Relaxed structures from a DFT study of the reaction O-H* + Si(nPr)Cl3 → O-Si(nPr)Cl2* + HCl (first ligand exchange) on amorphous SiO2 with 4.1 OH per nm²

They can include metastable forms and reference structures, such as a clean host or a free molecule. Learned potentials proposed many of the starting structures, and made any amorphous part.

A slab (C3Cl3H19O60Si30), relaxed in r2SCAN+rVV10 with the first 34 atoms held:
115
Lattice="12.0481 0 0 -0.1842 12.0409 0 0 0 30" pbc="T T F"
H 6.495 8.504 6
H 1.397 2.37 6.221
H 5.891 4.253 6.189
H 11.44 11.547 6.235
O 0.269 11.591 6.618
O 0.771 2.226 6.933
O 8.161 3.645 7.092
H 10.633 4.226 7.212
Si 6.606 3.958 7.436
Si 6.571 8.685 7.449
Si 0.771 0.764 7.654
O 7.192 10.182 7.744
H 2.94 4.14 7.884
Si 9.444 3.98 8.027
O 5.941 2.668 8.148
O 7.549 7.546 8.092
O 5.076 8.57 8.086
O 2.237 0.405 8.21
O 6.488 5.182 8.481
O 9.145 0.083 8.704
O 11.695 0.874 8.784
O 9.067 5.368 8.81
O 3.884 10.753 8.875
O 9.703 2.679 8.951
Si 7.654 6.183 8.968
Si 7.948 10.878 9.001
Si 3.326 0.06 9.346
Si 10.2 1.178 9.301
Si 4.285 9.267 9.312
O 8.806 9.659 9.647
O 2.968 8.441 9.835
O 6.863 11.426 10.101
O 5.329 9.28 10.562
O 2.308 11.819 10.685
Si 3.021 4.296 9.329
O 3.021 5.893 9.457
O 4.47 1.165 9.659
Si 5.369 2.513 9.671
O 4.389 3.747 9.99
O 1.811 3.601 10.157
O 7.321 6.413 10.537
Si 2.848 7.02 10.569
O 6.53 2.615 10.812
O 10.355 1.093 10.902
Si 9.199 9.471 11.214
O 1.396 6.781 11.261
O 11.728 3.281 11.539
O 10.686 9.99 11.502
O 4.125 7.03 11.582
Si 1.294 3.312 11.666
O 9.004 7.956 11.706
Si 7.111 11.49 11.705
O 9.046 3.182 11.759
Si 10.454 2.364 11.911
Si 4.961 8.4 11.91
O 7.974 0.858 12.043
Si 7.618 2.432 12.007
Si 7.659 7.081 11.963
Si 2.008 0.281 12.14
O 8.176 10.354 12.1
O 1.945 1.916 12.21
O 0.334 11.78 12.379
O 6.406 7.99 12.486
O 1.676 4.578 12.646
Si 1.161 6.131 12.732
O 5.867 11.33 12.727
Si 11.417 10.578 12.817
O 3.978 9.258 12.855
O 7.948 6.06 13.176
O 2.769 11.621 13.261
O 10.728 1.841 13.405
O 11.707 6.15 13.359
O 0.214 9.321 13.387
O 7.158 2.768 13.519
H 4.05 4.817 13.671
O 1.96 7.187 13.691
O 10.339 11.23 13.86
Si 3.381 10.282 13.957
H 5.694 5.187 14.174
Si 1.176 8.462 14.37
Si 5.964 11.293 14.379
Si 10.331 0.699 14.482
C 4.742 4.78 14.514
H 8.041 10.459 14.557
Si 8.243 6.498 14.729
O 9.712 7.214 14.742
H 4.908 3.73 14.761
O 6.258 0.743 14.946
O 8.789 0.995 14.859
Si 7.408 1.875 14.882
Si 11.198 6.619 14.852
O 2.298 9.496 14.882
O 7.144 10.277 14.861
O 4.582 10.694 14.937
H 7.053 8.394 15.124
H 2.121 5.111 15.314
O 7.114 7.451 15.346
H 4.132 6.62 15.444
O 0.18 7.745 15.439
Cl 2.808 1.874 15.534
O 8.333 5.159 15.65
C 4.206 5.56 15.704
O 11.323 0.725 15.75
O 11.075 5.343 15.855
H 9.233 4.989 15.976
H 7.519 3.741 16.056
H 11.508 1.535 16.231
O 7.282 2.8 16.177
C 2.82 5.085 16.16
H 11.821 4.939 16.312
H 4.907 5.502 16.541
Si 2.68 3.389 16.88
H 2.414 5.761 16.924
Cl 0.756 3.262 17.683
Cl 4.002 3.076 18.38

A slab (C3Cl3H19O60Si30), relaxed in r2SCAN+rVV10 with the first 34 atoms held:
115
Lattice="12.0481 0 0 -0.1842 12.0409 0 0 0 30" pbc="T T F"
H 6.495 8.504 6
H 1.397 2.37 6.221
H 5.891 4.253 6.189
H 11.44 11.547 6.235
O 0.269 11.591 6.618
O 0.771 2.226 6.933
O 8.161 3.645 7.092
H 10.633 4.226 7.212
Si 6.606 3.958 7.436
Si 6.571 8.685 7.449
Si 0.771 0.764 7.654
O 7.192 10.182 7.744
H 2.94 4.14 7.884
Si 9.444 3.98 8.027
O 5.941 2.668 8.148
O 7.549 7.546 8.092
O 5.076 8.57 8.086
O 2.237 0.405 8.21
O 6.488 5.182 8.481
O 9.145 0.083 8.704
O 11.695 0.874 8.784
O 9.067 5.368 8.81
O 3.884 10.753 8.875
O 9.703 2.679 8.951
Si 7.654 6.183 8.968
Si 7.948 10.878 9.001
Si 3.326 0.06 9.346
Si 10.2 1.178 9.301
Si 4.285 9.267 9.312
O 8.806 9.659 9.647
O 2.968 8.441 9.835
O 6.863 11.426 10.101
O 5.329 9.28 10.562
O 2.308 11.819 10.685
Si 3.017 4.298 9.331
O 3.012 5.894 9.466
O 4.472 1.164 9.661
Si 5.365 2.515 9.668
O 4.388 3.749 9.988
O 1.81 3.596 10.155
O 7.312 6.428 10.53
Si 2.849 7.023 10.578
O 6.534 2.615 10.806
O 10.346 1.091 10.903
Si 9.195 9.466 11.214
O 1.407 6.802 11.287
O 11.733 3.272 11.54
O 10.678 10.003 11.486
O 4.136 7.031 11.581
Si 1.301 3.32 11.671
O 8.998 7.956 11.715
Si 7.105 11.484 11.703
O 9.048 3.176 11.761
Si 10.46 2.362 11.911
Si 4.964 8.401 11.914
Si 7.621 2.431 11.996
Si 7.654 7.074 11.966
Si 2.009 0.293 12.138
O 7.961 0.854 12.053
O 8.175 10.354 12.106
O 1.959 1.925 12.212
O 0.326 11.808 12.362
O 6.409 7.995 12.5
O 1.677 4.586 12.641
O 5.859 11.311 12.719
Si 1.161 6.132 12.752
Si 11.431 10.584 12.79
O 3.973 9.258 12.857
O 7.932 6.011 13.138
O 11.699 6.183 13.343
O 0.257 9.336 13.32
O 2.759 11.627 13.264
O 10.725 1.831 13.404
O 7.162 2.759 13.519
O 1.961 7.175 13.73
O 10.363 11.217 13.865
Si 3.36 10.281 13.953
Si 1.161 8.466 14.352
H 7.965 10.29 14.379
Si 5.946 11.256 14.367
Si 10.332 0.693 14.47
Cl 4.537 4.401 14.57
Si 8.268 6.341 14.713
O 9.678 7.165 14.729
Si 7.402 1.823 14.839
O 6.235 0.719 14.931
O 8.784 0.976 14.853
Si 11.188 6.612 14.858
O 2.274 9.507 14.88
O 7.125 10.246 14.852
O 4.561 10.686 14.942
H 6.975 8.13 15.193
O 7.098 7.198 15.418
O 0.118 7.815 15.405
O 8.587 4.991 15.527
O 11.299 0.904 15.745
Cl 1.862 2.785 15.709
H 7.957 4.287 15.777
O 11.326 5.381 15.888
H 3.927 7.115 15.88
H 10.503 4.884 16.007
O 7.33 2.777 16.152
Si 3.341 4.089 16.194
H 11.359 0.221 16.414
H 1.805 5.953 16.379
H 6.474 2.836 16.604
C 2.716 5.664 16.913
C 3.74 6.807 16.913
H 4.705 6.458 17.296
H 2.277 8.329 17.409
Cl 4.521 3.144 17.623
C 3.261 7.993 17.74
H 3.949 8.836 17.653
H 2.396 5.427 17.935
H 3.182 7.724 18.795

A slab (C3Cl3H19O60Si30), relaxed in r2SCAN+rVV10 with the first 34 atoms held:
115
Lattice="12.0481 0 0 -0.1842 12.0409 0 0 0 30" pbc="T T F"
H 6.495 8.504 6
H 1.397 2.37 6.221
H 5.891 4.253 6.189
H 11.44 11.547 6.235
O 0.269 11.591 6.618
O 0.771 2.226 6.933
O 8.161 3.645 7.092
H 10.633 4.226 7.212
Si 6.606 3.958 7.436
Si 6.571 8.685 7.449
Si 0.771 0.764 7.654
O 7.192 10.182 7.744
H 2.94 4.14 7.884
Si 9.444 3.98 8.027
O 5.941 2.668 8.148
O 7.549 7.546 8.092
O 5.076 8.57 8.086
O 2.237 0.405 8.21
O 6.488 5.182 8.481
O 9.145 0.083 8.704
O 11.695 0.874 8.784
O 9.067 5.368 8.81
O 3.884 10.753 8.875
O 9.703 2.679 8.951
Si 7.654 6.183 8.968
Si 7.948 10.878 9.001
Si 3.326 0.06 9.346
Si 10.2 1.178 9.301
Si 4.285 9.267 9.312
O 8.806 9.659 9.647
O 2.968 8.441 9.835
O 6.863 11.426 10.101
O 5.329 9.28 10.562
O 2.308 11.819 10.685
Si 3.017 4.292 9.329
O 3.007 5.888 9.461
O 4.47 1.165 9.661
Si 5.366 2.514 9.669
O 4.388 3.749 9.988
O 1.812 3.579 10.15
O 7.318 6.417 10.535
Si 2.846 7.019 10.571
O 6.531 2.615 10.807
O 10.348 1.094 10.902
Si 9.195 9.47 11.216
O 1.4 6.785 11.274
O 11.73 3.274 11.543
O 10.679 9.995 11.509
O 4.129 7.027 11.577
Si 1.298 3.309 11.664
O 8.999 7.957 11.713
Si 7.108 11.493 11.703
O 9.041 3.182 11.773
Si 10.451 2.365 11.913
Si 4.961 8.397 11.907
Si 7.609 2.436 12.009
Si 7.654 7.078 11.965
Si 2.008 0.28 12.142
O 7.966 0.861 12.051
O 8.175 10.359 12.104
O 1.947 1.915 12.227
O 0.332 11.785 12.378
O 6.406 7.994 12.489
O 1.693 4.573 12.632
Si 1.176 6.121 12.744
O 5.861 11.327 12.72
O 3.972 9.258 12.845
Si 11.416 10.582 12.821
O 7.936 6.043 13.166
O 2.765 11.624 13.27
O 10.723 1.836 13.406
O 11.72 6.134 13.365
O 0.218 9.328 13.386
O 7.121 2.77 13.515
O 1.964 7.188 13.698
O 10.347 11.238 13.874
Si 3.378 10.275 13.951
Si 1.173 8.458 14.37
Si 5.962 11.28 14.37
Si 10.306 0.706 14.485
H 8.021 10.397 14.46
Si 8.246 6.456 14.721
O 9.71 7.182 14.733
O 7.147 10.273 14.85
O 6.237 0.732 14.945
O 8.767 1.016 14.857
Si 7.374 1.88 14.878
Si 11.204 6.607 14.854
O 2.296 9.493 14.881
O 4.58 10.684 14.933
H 7.041 8.334 15.139
H 2.067 1.843 15.273
O 7.121 7.396 15.365
O 0.166 7.754 15.434
O 8.363 5.101 15.617
H 3.765 1.718 15.714
O 11.282 0.764 15.772
Cl 2.612 4.923 15.9
O 11.102 5.34 15.872
H 9.259 4.956 15.964
C 2.748 1.723 16.125
H 7.496 3.726 16.072
H 2.138 11.669 16.112
O 7.223 2.793 16.178
H 11.88 4.992 16.322
H 11.266 1.528 16.354
C 2.454 0.408 16.864
Si 2.53 3.266 17.104
H 1.49 0.474 17.374
H 4.336 12.023 17.355
C 3.359 12.033 17.842
Cl 0.616 3.265 17.917
H 3.165 11.029 18.222
Cl 3.837 3.549 18.627
H 3.603 0.666 18.698

A slab (C3Cl3H19O60Si30), relaxed in r2SCAN+rVV10 with the first 34 atoms held:
115
Lattice="12.0481 0 0 -0.1842 12.0409 0 0 0 30" pbc="T T F"
H 6.495 8.504 6
H 1.397 2.37 6.221
H 5.891 4.253 6.189
H 11.44 11.547 6.236
O 0.269 11.59 6.618
O 0.771 2.226 6.933
O 8.161 3.645 7.092
H 10.634 4.226 7.212
Si 6.606 3.958 7.436
Si 6.571 8.685 7.449
Si 0.771 0.764 7.654
O 7.192 10.182 7.744
H 2.94 4.14 7.884
Si 9.444 3.98 8.027
O 5.941 2.668 8.148
O 7.549 7.546 8.092
O 5.076 8.57 8.086
O 2.237 0.405 8.21
O 6.488 5.182 8.481
O 9.145 0.083 8.704
O 11.695 0.874 8.784
O 9.067 5.368 8.81
O 3.884 10.753 8.875
O 9.703 2.679 8.951
Si 7.654 6.183 8.968
Si 7.948 10.878 9
Si 3.326 0.06 9.346
Si 10.2 1.178 9.301
Si 4.285 9.267 9.312
O 8.806 9.659 9.647
O 2.968 8.441 9.835
O 6.863 11.426 10.101
O 5.329 9.28 10.562
O 2.308 11.819 10.685
Si 3.019 4.297 9.33
O 3.022 5.894 9.451
O 4.47 1.165 9.66
Si 5.366 2.515 9.669
O 4.388 3.749 9.989
O 1.813 3.601 10.161
O 7.32 6.421 10.535
Si 2.854 7.017 10.568
O 6.531 2.619 10.806
O 10.354 1.097 10.902
Si 9.194 9.473 11.217
O 1.41 6.773 11.271
O 11.736 3.276 11.547
O 10.676 10.007 11.507
O 4.136 7.026 11.575
Si 1.304 3.315 11.674
O 9 7.96 11.716
Si 7.109 11.494 11.703
O 9.045 3.186 11.761
Si 10.455 2.37 11.909
Si 4.961 8.398 11.91
O 7.973 0.862 12.034
Si 7.616 2.436 12
Si 7.654 7.081 11.965
Si 2.012 0.285 12.141
O 8.174 10.36 12.105
O 1.958 1.919 12.221
O 0.331 11.799 12.377
O 6.407 7.997 12.492
O 1.688 4.573 12.656
Si 1.181 6.124 12.746
O 5.863 11.333 12.721
O 3.968 9.257 12.845
Si 11.422 10.59 12.815
O 7.934 6.04 13.163
O 11.717 6.151 13.349
O 2.768 11.624 13.266
O 10.714 1.844 13.405
O 0.23 9.337 13.366
O 7.141 2.762 13.511
O 1.963 7.195 13.699
O 10.36 11.237 13.887
Si 3.373 10.275 13.953
Si 1.172 8.464 14.364
Si 5.956 11.282 14.371
Si 10.297 0.717 14.475
Cl 4.642 4.774 14.51
H 8.017 10.41 14.465
Si 8.239 6.439 14.722
O 9.7 7.174 14.741
O 8.742 0.958 14.828
Si 11.198 6.614 14.839
O 6.215 0.737 14.946
Si 7.373 1.863 14.867
O 2.287 9.503 14.885
O 7.143 10.277 14.852
O 4.581 10.672 14.932
H 3.189 1.905 14.985
H 7.028 8.311 15.132
O 7.118 7.378 15.375
O 0.142 7.779 15.417
O 8.372 5.079 15.609
O 11.256 0.971 15.755
H 1.79 0.064 15.917
H 1.848 2.555 15.911
H 9.276 4.92 15.929
O 11.125 5.338 15.851
C 2.783 1.991 15.998
H 7.528 3.705 16.069
H 11.943 4.92 16.142
O 7.246 2.773 16.173
Si 4.059 4.51 16.446
H 11.207 0.379 16.507
H 3.399 0.018 16.649
C 2.485 0.607 16.558
Cl 2.281 5.547 16.689
H 4.762 2.251 16.865
C 3.784 2.744 16.88
H 2.036 0.681 17.552
Cl 5.407 5.391 17.684
H 3.451 2.744 17.926

A slab (C3Cl2H18O60Si30), relaxed in r2SCAN+rVV10 with the first 34 atoms held:
113
Lattice="12.0481 0 0 -0.1842 12.0409 0 0 0 30" pbc="T T F"
H 6.495 8.504 6
H 1.397 2.37 6.221
H 5.891 4.253 6.189
H 11.44 11.547 6.235
O 0.269 11.591 6.618
O 0.771 2.226 6.933
O 8.161 3.645 7.092
H 10.633 4.226 7.212
Si 6.606 3.958 7.436
Si 6.571 8.685 7.449
Si 0.771 0.764 7.654
O 7.192 10.182 7.744
H 2.94 4.14 7.884
Si 9.444 3.98 8.027
O 5.941 2.668 8.148
O 7.549 7.546 8.092
O 5.076 8.57 8.086
O 2.237 0.405 8.21
O 6.488 5.182 8.481
O 9.145 0.083 8.704
O 11.695 0.874 8.784
O 9.067 5.368 8.81
O 3.884 10.753 8.875
O 9.703 2.679 8.951
Si 7.654 6.183 8.968
Si 7.948 10.878 9.001
Si 3.326 0.06 9.346
Si 10.2 1.178 9.301
Si 4.285 9.267 9.312
O 8.806 9.659 9.647
O 2.968 8.441 9.835
O 6.863 11.426 10.101
O 5.329 9.28 10.562
O 2.308 11.819 10.685
Si 3.016 4.297 9.329
O 3.01 5.892 9.464
O 4.47 1.165 9.661
Si 5.366 2.515 9.67
O 4.383 3.747 9.989
O 1.803 3.595 10.147
O 7.318 6.419 10.535
Si 2.849 7.022 10.575
O 6.527 2.622 10.811
O 10.354 1.096 10.902
Si 9.195 9.472 11.216
O 1.404 6.791 11.281
O 11.726 3.282 11.547
O 10.681 9.994 11.508
O 4.131 7.032 11.582
Si 1.293 3.314 11.66
O 8.998 7.958 11.712
Si 7.108 11.493 11.706
O 9.041 3.182 11.776
Si 10.45 2.366 11.912
Si 4.96 8.404 11.912
O 7.968 0.864 12.036
Si 7.608 2.436 12.012
Si 7.652 7.082 11.965
Si 2.009 0.28 12.137
O 8.179 10.363 12.103
O 1.943 1.915 12.202
O 0.338 11.777 12.387
O 6.406 7.999 12.491
O 1.688 4.574 12.638
Si 1.175 6.125 12.748
O 5.867 11.33 12.73
O 3.966 9.267 12.845
Si 11.422 10.569 12.822
O 7.934 6.046 13.166
O 2.767 11.635 13.272
O 10.731 1.829 13.403
O 11.717 6.142 13.36
O 0.217 9.308 13.381
O 7.131 2.762 13.522
O 1.966 7.173 13.721
O 10.365 11.228 13.886
Si 3.373 10.283 13.957
Si 1.176 8.454 14.379
Si 5.957 11.285 14.384
Si 10.3 0.701 14.474
H 4.151 2.82 14.451
H 8.027 10.435 14.546
Si 8.244 6.458 14.723
O 9.71 7.184 14.73
O 8.754 0.958 14.821
H 1.964 1.518 14.791
H 3.386 4.368 14.806
Si 7.385 1.865 14.882
Si 11.201 6.609 14.851
O 2.285 9.505 14.881
O 7.133 10.268 14.867
O 4.574 10.686 14.938
O 6.231 0.737 14.954
H 1.159 3.059 14.982
H 7.039 8.337 15.142
C 3.862 3.496 15.26
O 7.12 7.397 15.366
O 0.166 7.749 15.442
C 1.668 2.26 15.54
O 8.365 5.105 15.619
O 11.208 0.868 15.789
H 4.773 3.825 15.762
O 11.101 5.322 15.844
H 9.264 4.949 15.955
H 7.559 3.71 16.073
C 2.922 2.8 16.237
O 7.301 2.773 16.187
H 11.806 5.009 16.416
Si 0.414 1.456 16.622
H 3.446 1.972 16.724
H 2.637 3.493 17.035
Cl 1.049 11.952 17.666
Cl 11.733 2.832 17.968

A slab (C3Cl2H18O60Si30), relaxed in r2SCAN+rVV10 with the first 34 atoms held:
113
Lattice="12.0481 0 0 -0.1842 12.0409 0 0 0 30" pbc="T T F"
H 6.495 8.504 6
H 1.397 2.37 6.221
H 5.891 4.253 6.189
H 11.44 11.547 6.235
O 0.269 11.591 6.618
O 0.771 2.226 6.933
O 8.161 3.645 7.092
H 10.633 4.226 7.212
Si 6.606 3.958 7.436
Si 6.571 8.685 7.449
Si 0.771 0.764 7.654
O 7.192 10.182 7.744
H 2.94 4.14 7.884
Si 9.444 3.98 8.027
O 5.941 2.668 8.148
O 7.549 7.546 8.092
O 5.076 8.57 8.086
O 2.237 0.405 8.21
O 6.488 5.182 8.481
O 9.145 0.083 8.704
O 11.695 0.874 8.784
O 9.067 5.368 8.81
O 3.884 10.753 8.875
O 9.703 2.679 8.951
Si 7.654 6.183 8.968
Si 7.948 10.878 9.001
Si 3.326 0.06 9.346
Si 10.2 1.178 9.301
Si 4.285 9.267 9.312
O 8.806 9.659 9.647
O 2.968 8.441 9.835
O 6.863 11.426 10.101
O 5.329 9.28 10.562
O 2.308 11.819 10.685
Si 3.013 4.294 9.329
O 3.006 5.889 9.463
O 4.471 1.164 9.66
Si 5.366 2.514 9.671
O 4.383 3.746 9.988
O 1.801 3.589 10.147
O 7.321 6.419 10.536
Si 2.847 7.021 10.573
O 6.526 2.616 10.815
O 10.353 1.097 10.902
Si 9.197 9.47 11.214
O 1.402 6.799 11.28
O 10.684 9.994 11.493
O 11.73 3.28 11.56
O 4.132 7.028 11.577
Si 1.3 3.314 11.665
O 9.002 7.958 11.715
Si 7.108 11.491 11.704
O 9.04 3.181 11.773
Si 10.45 2.367 11.913
Si 4.962 8.399 11.909
O 7.97 0.859 12.043
Si 7.609 2.432 12.015
Si 7.656 7.079 11.967
Si 2.01 0.286 12.139
O 8.179 10.359 12.104
O 1.954 1.917 12.206
O 0.333 11.79 12.381
O 6.407 7.996 12.489
O 1.706 4.582 12.627
Si 1.181 6.126 12.745
O 5.864 11.326 12.725
O 3.966 9.259 12.844
Si 11.426 10.573 12.804
O 7.941 6.046 13.169
O 2.761 11.628 13.272
O 10.712 1.822 13.402
O 11.722 6.134 13.36
O 0.234 9.32 13.359
O 7.138 2.753 13.529
O 1.968 7.179 13.715
Si 3.372 10.277 13.949
O 10.353 11.215 13.865
Si 1.172 8.456 14.367
H 8.003 10.367 14.447
Si 5.957 11.275 14.376
Si 10.295 0.683 14.463
Si 8.243 6.453 14.729
O 9.704 7.191 14.749
Si 11.195 6.606 14.847
O 7.134 10.253 14.849
O 8.763 0.958 14.851
Si 7.386 1.857 14.89
O 2.283 9.505 14.881
O 4.571 10.682 14.934
O 6.239 0.722 14.957
H 7.03 8.326 15.146
Cl 1.264 2.951 15.402
O 7.11 7.386 15.368
O 0.149 7.767 15.422
O 8.365 5.099 15.622
O 11.245 0.81 15.761
H 11.82 4.687 15.901
H 9.271 4.94 15.94
O 11.106 5.337 15.86
H 7.535 3.703 16.086
O 7.28 2.765 16.193
H 1.667 11.679 16.327
Si 0.373 1.517 16.607
H 3.438 1.475 16.877
C 1.644 0.312 17.167
H 3.954 11.172 17.473
C 2.949 0.929 17.688
H 0.993 11.731 17.941
Cl 11.575 2.536 18.161
C 3.716 11.914 18.237
H 2.726 1.666 18.465
H 4.836 0.326 18.566
H 3.274 11.391 19.088

A slab (C3Cl2H18O60Si30), relaxed in r2SCAN+rVV10 with the first 34 atoms held:
113
Lattice="12.0481 0 0 -0.1842 12.0409 0 0 0 30" pbc="T T F"
H 6.495 8.504 6
H 1.397 2.37 6.221
H 5.891 4.253 6.189
H 11.44 11.547 6.235
O 0.269 11.591 6.618
O 0.771 2.226 6.933
O 8.161 3.645 7.092
H 10.633 4.226 7.212
Si 6.606 3.958 7.436
Si 6.571 8.685 7.449
Si 0.771 0.764 7.654
O 7.192 10.182 7.744
H 2.94 4.14 7.884
Si 9.444 3.98 8.027
O 5.941 2.668 8.148
O 7.549 7.546 8.092
O 5.076 8.57 8.086
O 2.237 0.405 8.21
O 6.488 5.182 8.481
O 9.145 0.083 8.704
O 11.695 0.874 8.784
O 9.067 5.368 8.81
O 3.884 10.753 8.875
O 9.703 2.679 8.951
Si 7.654 6.183 8.968
Si 7.948 10.878 9.001
Si 3.326 0.06 9.346
Si 10.2 1.178 9.301
Si 4.285 9.267 9.312
O 8.806 9.659 9.647
O 2.968 8.441 9.835
O 6.863 11.426 10.101
O 5.329 9.28 10.562
O 2.308 11.819 10.685
Si 3.014 4.294 9.33
O 3.008 5.89 9.463
O 4.471 1.164 9.66
Si 5.367 2.514 9.671
O 4.384 3.746 9.988
O 1.803 3.592 10.151
O 7.321 6.42 10.536
Si 2.849 7.021 10.573
O 6.528 2.616 10.814
O 10.352 1.097 10.902
Si 9.198 9.469 11.213
O 1.405 6.796 11.281
O 10.687 9.993 11.489
O 11.731 3.28 11.559
O 4.134 7.029 11.577
Si 1.3 3.314 11.668
O 9.002 7.958 11.715
Si 7.109 11.489 11.704
O 9.04 3.18 11.775
Si 10.451 2.365 11.913
Si 4.961 8.4 11.91
O 7.968 0.858 12.046
Si 7.609 2.432 12.016
Si 7.656 7.08 11.967
Si 2.012 0.286 12.14
O 8.181 10.359 12.103
O 1.954 1.918 12.209
O 0.334 11.789 12.38
O 6.408 7.997 12.49
O 1.702 4.58 12.634
Si 1.181 6.126 12.747
O 5.864 11.317 12.721
O 3.965 9.258 12.845
Si 11.426 10.572 12.801
O 7.94 6.045 13.167
O 2.764 11.629 13.272
O 10.717 1.821 13.403
O 11.721 6.138 13.359
O 0.233 9.319 13.356
O 7.136 2.755 13.528
O 1.967 7.179 13.718
O 10.349 11.214 13.857
Si 3.372 10.278 13.952
Si 1.171 8.458 14.368
H 8.002 10.351 14.425
Si 5.961 11.268 14.372
Si 10.295 0.68 14.46
Si 8.243 6.447 14.729
O 9.701 7.19 14.749
Si 11.194 6.609 14.846
O 7.139 10.246 14.843
O 6.244 0.715 14.948
O 8.765 0.965 14.85
Si 7.384 1.857 14.888
O 2.28 9.509 14.883
O 4.575 10.677 14.936
H 7.026 8.315 15.149
Cl 1.262 2.925 15.449
O 7.107 7.375 15.371
O 0.146 7.771 15.422
O 8.369 5.09 15.617
O 11.245 0.792 15.758
H 11.821 4.692 15.908
H 9.276 4.933 15.935
O 11.106 5.34 15.858
H 7.53 3.698 16.088
O 7.269 2.762 16.193
H 1.663 11.723 16.577
Si 0.307 1.537 16.659
H 4.189 0.491 16.826
H 3.581 2.143 16.833
C 1.458 0.305 17.392
C 3.817 1.29 17.47
H 0.609 11.691 17.971
H 4.634 1.59 18.128
Cl 11.404 2.625 18.105
C 2.611 0.816 18.272
H 2.921 0 18.93
H 2.254 1.613 18.931

A slab (C3Cl2H18O60Si30), relaxed in r2SCAN+rVV10 with the first 34 atoms held:
113
Lattice="12.0481 0 0 -0.1842 12.0409 0 0 0 30" pbc="T T F"
H 6.495 8.504 6
H 1.397 2.37 6.221
H 5.891 4.253 6.189
H 11.44 11.547 6.236
O 0.269 11.59 6.618
O 0.771 2.226 6.933
O 8.161 3.645 7.092
H 10.634 4.226 7.212
Si 6.606 3.958 7.436
Si 6.571 8.685 7.449
Si 0.771 0.764 7.654
O 7.192 10.182 7.744
H 2.94 4.14 7.884
Si 9.444 3.98 8.027
O 5.941 2.668 8.148
O 7.549 7.546 8.092
O 5.076 8.57 8.086
O 2.237 0.405 8.21
O 6.488 5.182 8.481
O 9.145 0.083 8.704
O 11.695 0.874 8.784
O 9.067 5.368 8.81
O 3.884 10.753 8.875
O 9.703 2.679 8.951
Si 7.654 6.183 8.968
Si 7.948 10.878 9
Si 3.326 0.06 9.346
Si 10.2 1.178 9.301
Si 4.285 9.267 9.312
O 8.806 9.659 9.647
O 2.968 8.441 9.835
O 6.863 11.426 10.101
O 5.329 9.28 10.562
O 2.308 11.819 10.685
Si 3.014 4.295 9.33
O 3.006 5.891 9.464
O 4.47 1.165 9.66
Si 5.367 2.515 9.671
O 4.384 3.748 9.987
O 1.804 3.591 10.152
O 7.323 6.419 10.537
Si 2.849 7.021 10.574
O 6.526 2.619 10.816
O 10.355 1.097 10.901
Si 9.199 9.469 11.212
O 1.406 6.795 11.286
O 10.689 9.99 11.485
O 11.731 3.284 11.557
O 4.134 7.029 11.578
Si 1.3 3.315 11.669
O 9.004 7.957 11.713
Si 7.111 11.489 11.705
O 9.041 3.183 11.768
Si 10.451 2.369 11.909
Si 4.964 8.399 11.91
O 7.97 0.859 12.04
Si 7.611 2.433 12.014
Si 7.659 7.08 11.967
Si 2.011 0.285 12.139
O 8.184 10.36 12.101
O 1.95 1.917 12.211
O 0.335 11.786 12.378
O 6.41 7.997 12.489
O 1.704 4.579 12.637
O 5.869 11.32 12.729
Si 1.184 6.124 12.752
O 3.968 9.259 12.846
Si 11.429 10.566 12.798
O 7.945 6.049 13.171
O 2.765 11.631 13.27
O 10.715 1.824 13.399
O 11.725 6.137 13.367
O 0.235 9.312 13.353
O 7.149 2.755 13.53
O 1.972 7.177 13.722
Si 3.374 10.28 13.949
O 10.354 11.209 13.856
Si 1.175 8.457 14.368
Si 5.959 11.277 14.381
Si 10.302 0.678 14.451
H 8.023 10.412 14.539
Si 8.246 6.457 14.731
O 8.768 0.943 14.843
O 9.707 7.194 14.754
Si 7.397 1.855 14.888
Si 11.199 6.61 14.854
O 2.282 9.511 14.879
O 7.129 10.252 14.865
O 4.571 10.684 14.937
O 6.245 0.726 14.953
H 7.031 8.33 15.14
O 7.113 7.391 15.369
O 0.152 7.774 15.428
Cl 1.29 2.95 15.542
O 8.368 5.104 15.625
O 11.26 0.798 15.741
H 11.828 4.697 15.921
H 9.273 4.946 15.947
O 11.111 5.342 15.868
H 7.552 3.702 16.082
O 7.31 2.761 16.193
H 2.033 12.037 16.376
Si 0.342 1.482 16.661
H 0.156 10.527 17.045
C 1.578 0.247 17.231
H 2.515 9.769 17.535
C 0.765 11.014 17.813
H 2.234 0.727 17.965
Cl 11.455 2.436 18.204
C 1.819 10.043 18.329
H 0.078 11.278 18.624
H 1.36 9.128 18.708
H 2.398 10.491 19.139
